Relaxed structures: Y2TeSe

In Y2TeSe, one Se atom in 8 was replaced by P, S or I. All runs used one cell of 32 atoms, in which the atoms and the lattice relaxed.

Y2TeSe (P63/mmc), relaxed in r2SCAN:
{"group": "P6_3/mmc", "cell": {"a": 4.149, "c": 14.208}, "sites": [["Se", "2a", 0, 0, 0], ["Te", "2d", "1/3", "2/3", 0.75], ["Y", "4f", "1/3", "2/3", 0.108]]}

Y2TeSe (P63/mmc), relaxed in HSE06:
{"group": "P6_3/mmc", "cell": {"a": 4.122, "c": 14.203}, "sites": [["Se", "2a", 0, 0, 0], ["Te", "2c", "1/3", "2/3", 0.25], ["Y", "4f", "1/3", "2/3", 0.608]]}

Y2TeSe (P63/mmc), relaxed in HISS:
{"group": "P6_3/mmc", "cell": {"a": 4.125, "c": 14.177}, "sites": [["Se", "2a", 0, 0, 0], ["Te", "2d", "1/3", "2/3", 0.75], ["Y", "4f", "1/3", "2/3", 0.1079]]}

P substituting for Se in Y2TeSe (P63/mmc), 1 in 8, relaxed in r2SCAN:
{"group": "P-3m1", "cell": {"a": 8.284, "c": 14.223}, "sites": [["P", "1a", 0, 0, 0], ["Se", "1b", 0, 0, 0.5], ["Se", "3e", 0, 0.5, 0], ["Se", "3f", 0, 0.5, 0.5], ["Te", "2d", "1/3", "2/3", 0.7529], ["Te", "6i", 0.167, 0.3339, 0.2509], ["Y", "2d", "1/3", "2/3", 0.1091], ["Y", "2d", "1/3", "2/3", 0.3922], ["Y", "6i", 0.1594, 0.3188, 0.8938], ["Y", "6i", 0.1683, 0.3365, 0.6091]]}

P substituting for Se in Y2TeSe (P63/mmc), 1 in 8, relaxed in PBEsol:
{"group": "P-3m1", "cell": {"a": 8.142, "c": 14.13}, "sites": [["P", "1a", 0, 0, 0], ["Se", "1b", 0, 0, 0.5], ["Se", "3e", 0, 0.5, 0], ["Se", "3f", 0, 0.5, 0.5], ["Te", "2d", "1/3", "2/3", 0.7526], ["Te", "6i", 0.1669, 0.3338, 0.2505], ["Y", "2d", "1/3", "2/3", 0.1091], ["Y", "2d", "1/3", "2/3", 0.3916], ["Y", "6i", 0.1608, 0.3216, 0.8933], ["Y", "6i", 0.1677, 0.3355, 0.6093]]}

P substituting for Se in Y2TeSe (P63/mmc), 1 in 8, relaxed in HSE06:
{"group": "P-3m1", "cell": {"a": 8.232, "c": 14.212}, "sites": [["P", "1a", 0, 0, 0], ["Se", "1b", 0, 0, 0.5], ["Se", "3e", 0, 0.5, 0], ["Se", "3f", 0, 0.5, 0.5], ["Te", "2d", "1/3", "2/3", 0.7529], ["Te", "6i", 0.167, 0.3339, 0.2508], ["Y", "2d", "1/3", "2/3", 0.109], ["Y", "2d", "1/3", "2/3", 0.3922], ["Y", "6i", 0.1597, 0.3194, 0.8938], ["Y", "6i", 0.1682, 0.3363, 0.609]]}

P substituting for Se in Y2TeSe (P63/mmc), 1 in 8, relaxed in HISS:
{"group": "P-3m1", "cell": {"a": 8.238, "c": 14.186}, "sites": [["P", "1a", 0, 0, 0], ["Se", "1b", 0, 0, 0.5], ["Se", "3e", 0, 0.5, 0], ["Se", "3f", 0, 0.5, 0.5], ["Te", "2d", "1/3", "2/3", 0.753], ["Te", "6i", 0.167, 0.334, 0.2509], ["Y", "2d", "1/3", "2/3", 0.1091], ["Y", "2d", "1/3", "2/3", 0.3923], ["Y", "6i", 0.1593, 0.3187, 0.8939], ["Y", "6i", 0.1682, 0.3365, 0.609]]}

S substituting for Se in Y2TeSe (P63/mmc), 1 in 8, relaxed in r2SCAN:
{"group": "P-3m1", "cell": {"a": 8.278, "c": 14.177}, "sites": [["S", "1a", 0, 0, 0], ["Se", "1b", 0, 0, 0.5], ["Se", "3e", 0, 0.5, 0], ["Se", "3f", 0, 0.5, 0.5], ["Te", "2d", "1/3", "2/3", 0.7544], ["Te", "6i", 0.1665, 0.333, 0.2501], ["Y", "2d", "1/3", "2/3", 0.1083], ["Y", "2d", "1/3", "2/3", 0.3918], ["Y", "6i", 0.1586, 0.3173, 0.8948], ["Y", "6i", 0.1683, 0.3366, 0.609]]}

S substituting for Se in Y2TeSe (P63/mmc), 1 in 8, relaxed in PBEsol:
{"group": "P-3m1", "cell": {"a": 8.137, "c": 14.083}, "sites": [["S", "1a", 0, 0, 0], ["Se", "1b", 0, 0, 0.5], ["Se", "3e", 0, 0.5, 0], ["Se", "3f", 0, 0.5, 0.5], ["Te", "2d", "1/3", "2/3", 0.7542], ["Te", "6i", 0.1665, 0.333, 0.2498], ["Y", "2d", "1/3", "2/3", 0.1084], ["Y", "2d", "1/3", "2/3", 0.3913], ["Y", "6i", 0.1599, 0.3198, 0.8944], ["Y", "6i", 0.1678, 0.3357, 0.6093]]}

S substituting for Se in Y2TeSe (P63/mmc), 1 in 8, relaxed in HSE06:
{"group": "P-3m1", "cell": {"a": 8.227, "c": 14.165}, "sites": [["S", "1a", 0, 0, 0], ["Se", "1b", 0, 0, 0.5], ["Se", "3e", 0, 0.5, 0], ["Se", "3f", 0, 0.5, 0.5], ["Te", "2d", "1/3", "2/3", 0.7544], ["Te", "6i", 0.1665, 0.333, 0.2501], ["Y", "2d", "1/3", "2/3", 0.1082], ["Y", "2d", "1/3", "2/3", 0.3918], ["Y", "6i", 0.1586, 0.3173, 0.8948], ["Y", "6i", 0.1682, 0.3364, 0.6089]]}

S substituting for Se in Y2TeSe (P63/mmc), 1 in 8, relaxed in HISS:
{"group": "P-3m1", "cell": {"a": 8.231, "c": 14.143}, "sites": [["S", "1a", 0, 0, 0], ["Se", "1b", 0, 0, 0.5], ["Se", "3e", 0, 0.5, 0], ["Se", "3f", 0, 0.5, 0.5], ["Te", "2d", "1/3", "2/3", 0.7544], ["Te", "6i", 0.1665, 0.3329, 0.2501], ["Y", "2d", "1/3", "2/3", 0.1083], ["Y", "2d", "1/3", "2/3", 0.3918], ["Y", "6i", 0.1585, 0.317, 0.8949], ["Y", "6i", 0.1682, 0.3364, 0.6089]]}

I substituting for Se in Y2TeSe (P63/mmc), 1 in 8, relaxed in r2SCAN:
{"group": "P-3m1", "cell": {"a": 8.356, "c": 14.247}, "sites": [["I", "1a", 0, 0, 0], ["Se", "1b", 0, 0, 0.5], ["Se", "3e", 0, 0.5, 0], ["Se", "3f", 0, 0.5, 0.5], ["Te", "2d", "1/3", "2/3", 0.7387], ["Te", "6i", 0.1666, 0.3332, 0.2492], ["Y", "2d", "1/3", "2/3", 0.1077], ["Y", "2d", "1/3", "2/3", 0.3915], ["Y", "6i", 0.1627, 0.3253, 0.6067], ["Y", "6i", 0.1822, 0.3644, 0.8855]]}

I substituting for Se in Y2TeSe (P63/mmc), 1 in 8, relaxed in PBEsol:
{"group": "P-3m1", "cell": {"a": 8.209, "c": 14.135}, "sites": [["I", "1a", 0, 0, 0], ["Se", "1b", 0, 0, 0.5], ["Se", "3e", 0, 0.5, 0], ["Se", "3f", 0, 0.5, 0.5], ["Te", "2d", "1/3", "2/3", 0.7413], ["Te", "6i", 0.1665, 0.3331, 0.2496], ["Y", "2d", "1/3", "2/3", 0.1085], ["Y", "2d", "1/3", "2/3", 0.3919], ["Y", "6i", 0.1641, 0.3281, 0.607], ["Y", "6i", 0.179, 0.358, 0.8863]]}

I substituting for Se in Y2TeSe (P63/mmc), 1 in 8, relaxed in HSE06:
{"group": "P-3m1", "cell": {"a": 8.3, "c": 14.228}, "sites": [["I", "1a", 0, 0, 0], ["Se", "1b", 0, 0, 0.5], ["Se", "3e", 0, 0.5, 0], ["Se", "3f", 0, 0.5, 0.5], ["Te", "2d", "1/3", "2/3", 0.7396], ["Te", "6i", 0.1665, 0.3331, 0.2493], ["Y", "2d", "1/3", "2/3", 0.1079], ["Y", "2d", "1/3", "2/3", 0.3917], ["Y", "6i", 0.1628, 0.3257, 0.6068], ["Y", "6i", 0.1812, 0.3624, 0.886]]}

I substituting for Se in Y2TeSe (P63/mmc), 1 in 8, relaxed in HISS:
{"group": "P-3m1", "cell": {"a": 8.303, "c": 14.213}, "sites": [["I", "1a", 0, 0, 0], ["Se", "1b", 0, 0, 0.5], ["Se", "3e", 0, 0.5, 0], ["Se", "3f", 0, 0.5, 0.5], ["Te", "2d", "1/3", "2/3", 0.739], ["Te", "6i", 0.1666, 0.3332, 0.2492], ["Y", "2d", "1/3", "2/3", 0.1077], ["Y", "2d", "1/3", "2/3", 0.3915], ["Y", "6i", 0.1627, 0.3254, 0.6068], ["Y", "6i", 0.1817, 0.3634, 0.8858]]}
